Relaxed structures from a DFT study of SiH2(NMe2)2 adsorbed on β-Si3N4(0001) with 6.0 NH2 and 6.0 NH per nm²

They can include metastable forms and reference structures, such as a clean host or a free molecule. Learned potentials proposed many of the starting structures, and made any amorphous part.

A slab (C4H59N71Si46), relaxed in r2SCAN+rVV10 with the first 60 atoms held:
180
Lattice="13.1581 0 0 -6.5791 11.3953 0 0 0 30" pbc="T T F"
H 10.907 0.976 5
H 6.859 1.361 5
H 1.971 1.461 5
H 4.328 4.775 5
H 0.28 5.159 5
H 8.55 5.26 5
H -2.251 8.573 5
H 6.859 8.957 5
H 1.971 9.058 5
H 4.546 1.866 5.36
H -0.657 2.727 5.36
H 9.268 3.005 5.359
H -2.033 5.664 5.36
H 5.922 6.525 5.36
H 2.689 6.803 5.359
H 4.546 9.463 5.36
H -0.657 10.323 5.36
H -3.89 10.602 5.359
N 8.772 0 6.197
Si 10.487 0.212 6.197
Si 7.731 1.379 6.197
Si 1.52 2.207 6.197
N -0.203 2.392 6.197
N 4.609 2.426 6.197
N 8.752 2.779 6.197
N 2.193 3.798 6.197
Si 3.908 4.011 6.197
Si 1.152 5.177 6.197
Si 8.099 6.006 6.197
N -1.97 6.225 6.197
N 6.376 6.191 6.197
N 2.173 6.577 6.197
N -4.386 7.597 6.197
Si -2.672 7.809 6.197
Si 7.731 8.975 6.197
Si 1.52 9.804 6.197
N -0.203 9.989 6.197
N 4.609 10.023 6.197
N -4.406 10.375 6.197
N 4.386 0 7.649
N 10.985 1.02 7.649
N 1.97 1.372 7.649
N 6.782 1.406 7.649
Si 5.059 1.591 7.649
Si -1.152 2.42 7.649
Si 9.251 3.586 7.649
N -2.193 3.799 7.649
N 4.406 4.818 7.649
N 0.203 5.205 7.649
N 8.549 5.171 7.649
Si -1.52 5.389 7.649
Si 5.427 6.218 7.649
Si 2.672 7.384 7.649
N 4.386 7.597 7.649
N -2.173 8.617 7.649
N 1.97 8.969 7.649
N 6.782 9.003 7.649
Si 5.059 9.188 7.649
Si -1.152 10.017 7.649
Si -3.908 11.183 7.649
N 8.772 0 9.132
Si 10.493 0.201 9.102
Si 7.738 1.39 9.102
Si 1.506 2.208 9.102
N -0.22 2.392 9.095
N 4.617 2.413 9.095
N 8.761 2.792 9.095
N 2.192 3.799 9.133
Si 3.914 3.998 9.102
Si 1.158 5.189 9.104
Si 8.085 6.006 9.101
N -1.961 6.211 9.095
N 6.36 6.19 9.094
N 2.181 6.591 9.095
N -4.386 7.597 9.132
Si -2.665 7.797 9.101
Si 7.738 8.987 9.102
Si 1.506 9.804 9.102
N -0.219 9.989 9.095
N 4.617 10.01 9.095
N -4.399 10.389 9.094
N 4.386 -0.001 10.647
N 10.991 1.003 10.557
N 1.951 1.376 10.557
N 6.795 1.42 10.557
Si 5.074 1.586 10.556
Si -1.163 2.409 10.558
Si 9.247 3.602 10.556
N 4.412 4.8 10.557
N 0.218 5.22 10.56
N 8.53 5.174 10.555
Si -1.502 5.387 10.558
Si 5.414 6.207 10.554
Si 2.666 7.399 10.557
N 4.385 7.597 10.647
N -2.168 8.6 10.555
N 1.951 8.972 10.558
N 6.794 9.017 10.556
Si 5.074 9.183 10.556
Si -1.163 10.005 10.556
Si -3.912 11.198 10.555
N -2.193 3.8 10.652
N -0.156 2.424 11.939
N 4.559 2.449 11.939
N 8.755 2.723 11.937
N 6.423 6.229 11.932
N -2.025 6.253 11.938
N 2.179 6.52 11.941
N -0.158 10.018 11.937
N 4.56 10.047 11.938
N -4.403 10.318 11.934
Si 10.476 0.225 12.019
Si 7.723 1.362 12.02
Si 1.538 2.207 12.022
Si 3.901 4.024 12.022
Si 1.146 5.16 12.027
Si 8.115 6.009 12.016
Si -2.684 7.828 12.018
Si 7.722 8.96 12.019
Si 1.536 9.806 12.02
N 8.772 0 12.184
N 2.196 3.796 12.196
N -4.387 7.598 12.187
H 4.141 1.816 12.62
H 9.511 2.678 12.62
H -0.49 3.112 12.614
H -2.456 5.618 12.61
H 2.941 6.475 12.618
H 6.085 6.91 12.612
H 4.145 9.414 12.62
H -3.643 10.27 12.613
H -0.499 10.695 12.62
N 10.919 1.126 13.427
N 6.723 1.295 13.428
N 2.09 1.356 13.421
N 4.367 4.933 13.415
N 0.128 5.101 13.417
N 8.669 5.168 13.42
N -2.246 8.739 13.42
N 6.721 8.892 13.427
N 2.092 8.971 13.428
H 1.784 0.398 13.522
H 8.354 4.217 13.547
H 5.349 5.151 13.505
H -0.552 5.842 13.512
H 11.899 1.335 13.553
H 6.053 2.039 13.561
H 1.772 8.022 13.555
H -1.267 8.941 13.564
H 6.053 9.638 13.562
H 10.495 0.799 14.284
H 7.218 1.083 14.284
H 2.001 1.866 14.288
H 3.98 4.607 14.288
H 0.561 4.888 14.306
H 8.611 5.697 14.279
H -2.696 8.446 14.274
H 7.213 8.674 14.282
H 2.02 9.503 14.285
H -1.905 3.801 14.646
H 2.329 3.731 15.12
H -2.205 6.283 15.055
H 2.18 6.312 15.104
C -2.008 3.676 15.73
H 10.091 3.477 15.943
H -1.434 2.794 16.025
C -2.276 6.044 16.125
C 2.248 3.837 16.212
C 2.03 6.246 16.189
H -3.343 5.931 16.366
N -1.548 4.842 16.461
H 1.385 7.074 16.491
H 1.813 2.919 16.61
H 3.267 3.926 16.613
N 1.442 4.98 16.581
H 3.011 6.388 16.663
H -1.893 6.894 16.694
Si -0.089 4.849 17.357
H -0.024 3.536 18.046
H -0.202 6.04 18.235

A slab (C4H59N71Si46), relaxed in r2SCAN+rVV10 with the first 60 atoms held:
180
Lattice="13.1581 0 0 -6.5791 11.3953 0 0 0 30" pbc="T T F"
H 10.907 0.976 5
H 6.859 1.361 5
H 1.971 1.461 5
H 4.328 4.775 5
H 0.28 5.159 5
H 8.55 5.26 5
H -2.251 8.573 5
H 6.859 8.957 5
H 1.971 9.058 5
H 4.546 1.866 5.36
H -0.657 2.727 5.36
H 9.268 3.005 5.359
H -2.033 5.664 5.36
H 5.922 6.525 5.36
H 2.689 6.803 5.359
H 4.546 9.463 5.36
H -0.657 10.323 5.36
H -3.89 10.602 5.359
N 8.772 0 6.197
Si 10.487 0.212 6.197
Si 7.731 1.379 6.197
Si 1.52 2.207 6.197
N -0.203 2.392 6.197
N 4.609 2.426 6.197
N 8.752 2.779 6.197
N 2.193 3.798 6.197
Si 3.908 4.011 6.197
Si 1.152 5.177 6.197
Si 8.099 6.006 6.197
N -1.97 6.225 6.197
N 6.376 6.191 6.197
N 2.173 6.577 6.197
N -4.386 7.597 6.197
Si -2.672 7.809 6.197
Si 7.731 8.975 6.197
Si 1.52 9.804 6.197
N -0.203 9.989 6.197
N 4.609 10.023 6.197
N -4.406 10.375 6.197
N 4.386 0 7.649
N 10.985 1.02 7.649
N 1.97 1.372 7.649
N 6.782 1.406 7.649
Si 5.059 1.591 7.649
Si -1.152 2.42 7.649
Si 9.251 3.586 7.649
N -2.193 3.799 7.649
N 4.406 4.818 7.649
N 0.203 5.205 7.649
N 8.549 5.171 7.649
Si -1.52 5.389 7.649
Si 5.427 6.218 7.649
Si 2.672 7.384 7.649
N 4.386 7.597 7.649
N -2.173 8.617 7.649
N 1.97 8.969 7.649
N 6.782 9.003 7.649
Si 5.059 9.188 7.649
Si -1.152 10.017 7.649
Si -3.908 11.183 7.649
N 8.772 0 9.132
Si 10.493 0.201 9.102
Si 7.738 1.39 9.102
Si 1.505 2.208 9.102
N -0.22 2.392 9.095
N 4.617 2.413 9.095
N 8.76 2.792 9.095
N 2.193 3.798 9.131
Si 3.914 3.998 9.102
Si 1.159 5.188 9.102
Si 8.085 6.006 9.102
N -1.961 6.211 9.096
N 6.361 6.189 9.095
N 2.18 6.591 9.094
N -4.386 7.597 9.132
Si -2.665 7.797 9.102
Si 7.738 8.987 9.102
Si 1.506 9.805 9.102
N -0.219 9.989 9.095
N 4.617 10.01 9.095
N -4.399 10.389 9.094
N 10.991 1.002 10.557
N 1.95 1.377 10.555
N 6.795 1.42 10.557
Si 5.075 1.59 10.558
Si -1.161 2.408 10.559
Si 9.248 3.601 10.557
N 4.411 4.8 10.554
N 0.217 5.218 10.558
N 8.533 5.173 10.556
Si -1.503 5.385 10.557
Si 5.416 6.205 10.556
Si 2.667 7.4 10.555
N 4.386 7.596 10.648
N -2.168 8.6 10.557
N 1.951 8.973 10.556
N 6.794 9.015 10.556
Si 5.075 9.182 10.556
Si -1.164 10.007 10.557
Si -3.913 11.2 10.556
N 4.385 0.002 10.651
N -2.192 3.798 10.651
N -0.155 2.422 11.941
N 4.566 2.458 11.942
N 8.755 2.723 11.939
N 6.424 6.217 11.936
N -2.016 6.251 11.939
N 2.175 6.525 11.937
N -0.159 10.017 11.94
N 4.56 10.046 11.938
N -4.401 10.312 11.932
Si 10.474 0.224 12.016
Si 7.723 1.362 12.019
Si 1.542 2.209 12.022
Si 3.898 4.03 12.022
Si 1.146 5.163 12.021
Si 8.118 6.005 12.019
Si -2.682 7.823 12.019
Si 7.723 8.955 12.018
Si 1.535 9.804 12.02
N 2.194 3.8 12.187
N -4.385 7.594 12.186
N 2.191 11.393 12.184
H 4.137 1.823 12.615
H 9.512 2.677 12.62
H -0.492 3.103 12.621
H -2.429 5.618 12.623
H 2.937 6.479 12.613
H 6.081 6.889 12.621
H 4.142 9.413 12.619
H -3.644 10.268 12.613
H -0.498 10.695 12.622
N 10.92 1.125 13.423
N 6.72 1.298 13.429
N 2.106 1.355 13.404
N 4.331 4.944 13.417
N 0.149 5.106 13.433
N 8.677 5.171 13.429
N -2.241 8.725 13.43
N 6.723 8.891 13.427
N 2.096 8.972 13.428
H 1.807 0.397 13.517
H 11.904 1.325 13.534
H 6.055 2.049 13.549
H 8.361 4.221 13.558
H 5.301 5.156 13.592
H -0.512 5.86 13.557
H 1.788 8.019 13.559
H -1.259 8.926 13.559
H 6.055 9.637 13.558
H 10.514 0.781 14.282
H 7.223 1.109 14.286
H 2.151 1.85 14.287
H 3.814 4.742 14.261
H 0.655 4.913 14.288
H 8.599 5.706 14.283
H -2.663 8.385 14.283
H 7.219 8.681 14.282
H 2.027 9.505 14.283
H 0.198 2.172 15.128
H -1.128 3.335 15.226
H 4.21 1.208 15.277
H 4.372 2.949 15.526
C -0.486 2.671 15.817
H 2.522 4.515 15.825
C 4.078 2.014 16.008
H 2.27 0.034 16.244
H 12.034 1.904 16.276
N 2.692 2.079 16.443
H 4.763 1.829 16.848
N 0.251 3.395 16.836
Si 1.948 3.576 16.84
C 2.224 0.825 17.003
H 1.191 0.922 17.337
H -1.228 4.847 17.257
C -0.616 4.09 17.765
H 2.835 0.502 17.858
H 2.252 4.155 18.182
H -1.303 3.387 18.255
H -0.03 4.587 18.539

A slab (C4H59N71Si46), relaxed in r2SCAN+rVV10 with the first 60 atoms held:
180
Lattice="13.1581 0 0 -6.5791 11.3953 0 0 0 30" pbc="T T F"
H 10.907 0.976 5
H 6.859 1.361 5
H 1.971 1.461 5
H 4.328 4.775 5
H 0.28 5.159 5
H 8.55 5.26 5
H -2.251 8.573 5
H 6.859 8.957 5
H 1.971 9.058 5
H 4.546 1.866 5.36
H -0.657 2.727 5.36
H 9.268 3.005 5.359
H -2.033 5.664 5.36
H 5.922 6.525 5.36
H 2.689 6.803 5.359
H 4.546 9.463 5.36
H -0.657 10.323 5.36
H -3.89 10.602 5.359
N 8.772 0 6.197
Si 10.487 0.212 6.197
Si 7.731 1.379 6.197
Si 1.52 2.207 6.197
N -0.203 2.392 6.197
N 4.609 2.426 6.197
N 8.752 2.779 6.197
N 2.193 3.798 6.197
Si 3.908 4.011 6.197
Si 1.152 5.177 6.197
Si 8.099 6.006 6.197
N -1.97 6.225 6.197
N 6.376 6.191 6.197
N 2.173 6.577 6.197
N -4.386 7.597 6.197
Si -2.672 7.809 6.197
Si 7.731 8.975 6.197
Si 1.52 9.804 6.197
N -0.203 9.989 6.197
N 4.609 10.023 6.197
N -4.406 10.375 6.197
N 4.386 0 7.649
N 10.985 1.02 7.649
N 1.97 1.372 7.649
N 6.782 1.406 7.649
Si 5.059 1.591 7.649
Si -1.152 2.42 7.649
Si 9.251 3.586 7.649
N -2.193 3.799 7.649
N 4.406 4.818 7.649
N 0.203 5.205 7.649
N 8.549 5.171 7.649
Si -1.52 5.389 7.649
Si 5.427 6.218 7.649
Si 2.672 7.384 7.649
N 4.386 7.597 7.649
N -2.173 8.617 7.649
N 1.97 8.969 7.649
N 6.782 9.003 7.649
Si 5.059 9.188 7.649
Si -1.152 10.017 7.649
Si -3.908 11.183 7.649
N 8.773 0 9.132
Si 10.494 0.201 9.103
Si 7.738 1.39 9.102
Si 1.506 2.208 9.102
N -0.219 2.392 9.095
N 4.617 2.413 9.095
N 8.76 2.792 9.095
N 2.193 3.799 9.132
Si 3.914 3.999 9.102
Si 1.159 5.189 9.102
Si 8.085 6.006 9.102
N -1.962 6.211 9.095
N 6.36 6.19 9.094
N 2.181 6.591 9.095
N -4.386 7.597 9.131
Si -2.665 7.797 9.102
Si 7.738 8.987 9.102
Si 1.506 9.805 9.102
N -0.219 9.989 9.095
N 4.617 10.01 9.095
N -4.399 10.389 9.095
N 4.385 0 10.65
N 10.992 1.001 10.558
N 1.952 1.376 10.557
N 6.794 1.418 10.555
Si 5.074 1.587 10.556
Si -1.163 2.408 10.557
Si 9.244 3.601 10.558
N 4.411 4.802 10.556
N 0.216 5.219 10.557
N 8.532 5.175 10.556
Si -1.505 5.385 10.557
Si 5.417 6.207 10.556
Si 2.668 7.401 10.555
N 4.387 7.598 10.648
N -2.168 8.599 10.556
N 1.953 8.974 10.556
N 6.794 9.018 10.556
Si 5.075 9.185 10.557
Si -1.164 10.005 10.556
Si -3.913 11.198 10.558
N 10.964 3.797 10.653
N -0.152 2.429 11.937
N 4.563 2.454 11.937
N 8.748 2.724 11.94
N 6.422 6.218 11.937
N -2.015 6.25 11.94
N 2.177 6.526 11.938
N -0.159 10.015 11.938
N 4.558 10.048 11.941
N -4.406 10.322 11.941
Si 10.474 0.228 12.022
Si 7.719 1.359 12.019
Si 1.542 2.213 12.018
Si 3.9 4.028 12.02
Si 1.147 5.165 12.018
Si 8.117 6.009 12.018
Si -2.68 7.824 12.019
Si 7.723 8.957 12.018
Si 1.535 9.804 12.02
N 2.196 3.802 12.183
N -4.384 7.597 12.181
N 2.191 11.394 12.187
H 4.147 1.823 12.621
H 9.513 2.667 12.612
H -0.483 3.121 12.61
H -2.437 5.619 12.621
H 2.933 6.481 12.62
H 6.085 6.896 12.62
H 4.131 9.412 12.615
H -3.646 10.271 12.619
H -0.498 10.695 12.618
N 10.926 1.148 13.408
N 6.709 1.278 13.42
N 2.107 1.38 13.424
N 4.34 4.929 13.428
N 0.148 5.098 13.427
N 8.68 5.177 13.424
N -2.243 8.726 13.428
N 6.716 8.875 13.42
N 2.093 8.97 13.428
H 1.806 0.424 13.549
H 11.903 1.385 13.5
H 6.035 9.611 13.541
H 6.047 2.026 13.568
H 8.366 4.227 13.557
H 5.32 5.135 13.563
H -0.521 5.844 13.558
H 1.779 8.02 13.559
H -1.264 8.934 13.564
H 10.532 0.872 14.297
H 7.192 1.035 14.273
H 2.03 1.908 14.283
H 3.908 4.607 14.283
H 0.648 4.896 14.281
H 8.618 5.71 14.281
H -2.676 8.405 14.282
H 7.208 8.685 14.282
H 2.025 9.505 14.282
H 11.127 3.514 14.672
H 8.821 2.522 15.004
H 6.505 11.36 15.017
H 4.225 10.154 15.123
C -1.986 3.639 15.76
H -2.321 4.66 15.99
C 8.963 2.72 16.076
H -0.942 3.549 16.07
C 6.469 11.325 16.114
C 4.316 10.235 16.216
H 8.543 3.714 16.281
H 6.968 10.398 16.431
H 0.47 0.77 16.5
N 10.356 2.661 16.456
H 8.381 1.989 16.642
H 4.764 9.298 16.57
H 3.312 10.306 16.639
N 5.114 11.374 16.62
Si 11.041 1.382 17.37
H -0.961 1.98 18.083
H 9.929 0.891 18.221
